Relaxed structures from a DFT study of the Si adatom on Ru/Si-terminated CsCl-type RuSi(211)

They can include metastable forms and reference structures, such as a clean host or a free molecule. Learned potentials proposed many of the starting structures, and made any amorphous part.

A slab (Ru48Si49), relaxed in r2SCAN with the first 36 atoms held:
97
Lattice="12.362 0 0 0 10.0935 0 0 0 23" pbc="T T F"
Si 2.06 0.841 6.5
Si 6.181 0.841 6.5
Si 10.302 0.841 6.5
Ru 2.06 3.365 6.5
Ru 6.181 3.365 6.5
Ru 10.302 3.365 6.5
Si 2.06 5.888 6.5
Si 6.181 5.888 6.5
Si 10.302 5.888 6.5
Ru 2.06 8.411 6.5
Ru 6.181 8.411 6.5
Ru 10.302 8.411 6.5
Ru 0 0 7.689
Ru 4.121 0 7.689
Ru 8.241 0 7.689
Si 0 2.523 7.689
Si 4.121 2.523 7.689
Si 8.241 2.523 7.689
Ru 0 5.047 7.689
Ru 4.121 5.047 7.689
Ru 8.241 5.047 7.689
Si 0 7.57 7.689
Si 4.121 7.57 7.689
Si 8.241 7.57 7.689
Ru 2.06 1.682 8.879
Ru 6.181 1.682 8.879
Ru 10.302 1.682 8.879
Si 2.06 4.206 8.879
Si 6.181 4.206 8.879
Si 10.302 4.206 8.879
Ru 2.06 6.729 8.879
Ru 6.181 6.729 8.879
Ru 10.302 6.729 8.879
Si 2.06 9.252 8.879
Si 6.181 9.252 8.879
Si 10.302 9.252 8.879
Si 4.126 0.815 9.996
Si 8.241 0.813 9.998
Si 12.357 0.815 9.996
Ru 4.126 3.337 10.044
Ru 8.241 3.344 10.045
Ru 12.357 3.337 10.044
Si 4.122 5.858 9.993
Si 8.241 5.862 9.998
Si 12.36 5.858 9.993
Ru 0.003 8.395 10.037
Ru 4.117 8.395 10.037
Ru 8.241 8.386 10.042
Ru 2.06 5.01 11.208
Ru 6.182 5.022 11.221
Ru 10.301 5.022 11.221
Ru 2.06 10.049 11.248
Ru 6.182 10.064 11.212
Ru 10.301 10.064 11.212
Si 2.06 2.494 11.275
Si 6.186 2.487 11.283
Si 10.297 2.488 11.284
Si 2.06 7.516 11.258
Si 6.177 7.537 11.286
Si 10.306 7.537 11.286
Ru 0.014 6.697 12.345
Ru 4.107 6.697 12.345
Ru 4.125 1.635 12.363
Ru 8.241 1.646 12.358
Ru 12.358 1.635 12.363
Si 4.122 4.198 12.412
Si 8.241 4.19 12.425
Si 12.36 4.198 12.412
Ru 8.241 6.705 12.362
Si 0.014 9.22 12.416
Si 4.107 9.22 12.416
Si 8.241 9.242 12.418
Ru 2.061 3.288 13.566
Ru 6.171 3.269 13.574
Ru 10.311 3.269 13.574
Ru 2.06 8.274 13.626
Ru 6.161 8.336 13.57
Ru 10.322 8.336 13.57
Si 2.06 0.867 13.664
Si 6.211 0.832 13.81
Si 10.271 0.831 13.808
Si 2.06 5.849 13.848
Si 6.198 5.857 13.781
Si 10.285 5.857 13.781
Ru 4.142 5.001 14.636
Ru 8.241 5.001 14.643
Ru 12.34 5.001 14.636
Ru 8.242 10.044 14.648
Si 0.024 2.442 14.716
Si 4.097 2.442 14.716
Si 8.241 2.466 14.703
Si 4.161 7.468 14.7
Si 8.241 7.516 14.696
Si 12.321 7.468 14.7
Ru 0.034 10.034 14.665
Ru 4.086 10.034 14.664
Si 2.06 9.632 15.778

A slab (Ru48Si49), relaxed in r2SCAN with the first 36 atoms held:
97
Lattice="12.362 0 0 0 10.0935 0 0 0 23" pbc="T T F"
Si 2.06 0.841 6.5
Si 6.181 0.841 6.5
Si 10.302 0.841 6.5
Ru 2.06 3.365 6.5
Ru 6.181 3.365 6.5
Ru 10.302 3.365 6.5
Si 2.06 5.888 6.5
Si 6.181 5.888 6.5
Si 10.302 5.888 6.5
Ru 2.06 8.411 6.5
Ru 6.181 8.411 6.5
Ru 10.302 8.411 6.5
Ru 0 0 7.689
Ru 4.121 0 7.689
Ru 8.241 0 7.689
Si 0 2.523 7.689
Si 4.121 2.523 7.689
Si 8.241 2.523 7.689
Ru 0 5.047 7.689
Ru 4.121 5.047 7.689
Ru 8.241 5.047 7.689
Si 0 7.57 7.689
Si 4.121 7.57 7.689
Si 8.241 7.57 7.689
Ru 2.06 1.682 8.879
Ru 6.181 1.682 8.879
Ru 10.302 1.682 8.879
Si 2.06 4.206 8.879
Si 6.181 4.206 8.879
Si 10.302 4.206 8.879
Ru 2.06 6.729 8.879
Ru 6.181 6.729 8.879
Ru 10.302 6.729 8.879
Si 2.06 9.252 8.879
Si 6.181 9.252 8.879
Si 10.302 9.252 8.879
Si 4.129 0.82 9.994
Si 8.241 0.816 9.998
Si 12.354 0.82 9.994
Ru 4.124 3.349 10.043
Ru 8.241 3.345 10.035
Ru 12.358 3.349 10.043
Si 4.126 5.862 9.995
Si 8.241 5.863 9.999
Si 12.357 5.862 9.995
Ru 0 8.394 10.039
Ru 4.121 8.394 10.039
Ru 8.241 8.391 10.041
Ru 2.06 5.007 11.242
Ru 6.194 5.012 11.229
Ru 10.289 5.012 11.229
Ru 2.06 10.067 11.19
Ru 6.184 10.064 11.221
Ru 10.299 10.065 11.221
Si 2.06 2.501 11.278
Si 6.197 2.492 11.289
Si 10.286 2.492 11.289
Si 2.06 7.515 11.264
Si 6.185 7.542 11.293
Si 10.298 7.541 11.293
Ru 4.134 6.691 12.345
Ru 12.349 6.69 12.345
Ru 4.126 1.653 12.354
Ru 8.241 1.655 12.355
Ru 12.357 1.653 12.354
Si 0.001 4.2 12.422
Si 4.119 4.2 12.422
Si 8.241 4.191 12.426
Ru 8.241 6.715 12.363
Si 4.133 9.228 12.423
Si 12.35 9.228 12.423
Si 8.241 9.251 12.425
Si 2.06 0.709 13.482
Ru 2.06 8.29 13.528
Ru 2.06 3.222 13.603
Ru 6.175 3.264 13.593
Ru 10.307 3.264 13.593
Ru 6.164 8.339 13.592
Ru 10.318 8.339 13.592
Si 6.158 0.799 13.821
Si 10.324 0.799 13.819
Si 2.06 5.815 13.772
Si 6.184 5.857 13.779
Si 10.299 5.857 13.779
Ru 4.132 5.009 14.638
Ru 8.241 5.009 14.638
Ru 12.351 5.009 14.638
Ru 8.241 10.064 14.645
Ru 0.082 0 14.658
Ru 4.038 0 14.658
Si 0.004 2.486 14.736
Si 4.117 2.486 14.736
Si 8.241 2.461 14.696
Si 0.021 7.52 14.689
Si 4.1 7.52 14.689
Si 8.241 7.524 14.701
Si 2.06 1.296 15.794

A slab (Ru48Si49), relaxed in r2SCAN with the first 36 atoms held:
97
Lattice="12.362 0 0 0 10.0935 0 0 0 23" pbc="T T F"
Si 2.06 0.841 6.5
Si 6.181 0.841 6.5
Si 10.302 0.841 6.5
Ru 2.06 3.365 6.5
Ru 6.181 3.365 6.5
Ru 10.302 3.365 6.5
Si 2.06 5.888 6.5
Si 6.181 5.888 6.5
Si 10.302 5.888 6.5
Ru 2.06 8.411 6.5
Ru 6.181 8.411 6.5
Ru 10.302 8.411 6.5
Ru 0 0 7.689
Ru 4.121 0 7.689
Ru 8.241 0 7.689
Si 0 2.523 7.689
Si 4.121 2.523 7.689
Si 8.241 2.523 7.689
Ru 0 5.047 7.689
Ru 4.121 5.047 7.689
Ru 8.241 5.047 7.689
Si 0 7.57 7.689
Si 4.121 7.57 7.689
Si 8.241 7.57 7.689
Ru 2.06 1.682 8.879
Ru 6.181 1.682 8.879
Ru 10.302 1.682 8.879
Si 2.06 4.206 8.879
Si 6.181 4.206 8.879
Si 10.302 4.206 8.879
Ru 2.06 6.729 8.879
Ru 6.181 6.729 8.879
Ru 10.302 6.729 8.879
Si 2.06 9.252 8.879
Si 6.181 9.252 8.879
Si 10.302 9.252 8.879
Si 0.003 0.818 9.993
Si 4.121 0.816 10.011
Si 8.239 0.818 9.993
Ru -0.001 3.347 10.039
Ru 8.242 3.347 10.038
Si 0.002 5.862 9.994
Si 4.121 5.858 9.995
Si 8.239 5.862 9.994
Ru 0 8.395 10.037
Ru 4.12 8.391 10.027
Ru 8.242 8.395 10.037
Ru 4.121 3.315 10.075
Ru 2.065 5.018 11.217
Ru 6.178 5.019 11.216
Ru 10.301 5.014 11.225
Ru 2.061 10.073 11.216
Ru 6.179 10.072 11.214
Ru 10.302 10.06 11.224
Si 2.07 2.479 11.296
Si 6.172 2.478 11.296
Si 10.301 2.487 11.29
Si 2.057 7.532 11.28
Si 6.185 7.533 11.281
Si 10.302 7.534 11.285
Ru 8.245 1.652 12.349
Ru 12.359 1.652 12.349
Ru 0.002 6.7 12.346
Ru 4.121 6.703 12.346
Ru 8.24 6.701 12.346
Si 4.122 9.193 12.346
Si -0.001 4.196 12.411
Si 4.121 4.204 12.417
Si 8.242 4.196 12.411
Si 0.006 9.247 12.412
Si 8.235 9.248 12.413
Ru 4.12 1.601 12.453
Ru 2.059 3.276 13.574
Ru 6.182 3.275 13.573
Ru 10.302 3.272 13.583
Ru 2.063 8.336 13.562
Ru 6.179 8.338 13.564
Ru 10.303 8.315 13.576
Si 10.302 0.806 13.744
Si 2.055 0.823 13.84
Si 2.054 5.869 13.772
Si 6.187 5.869 13.771
Si 10.302 5.851 13.787
Si 6.181 0.823 13.857
Ru 0 5.004 14.63
Ru 4.121 5.048 14.633
Ru 8.241 5.004 14.63
Ru 8.264 10.052 14.639
Ru 12.341 10.052 14.64
Si 0.017 2.454 14.691
Si 8.222 2.454 14.691
Si 4.127 2.572 14.741
Si -0.001 7.506 14.69
Si 4.122 7.525 14.688
Si 8.244 7.506 14.689
Ru 4.112 10.01 14.724
Si 4.041 1.043 16.632
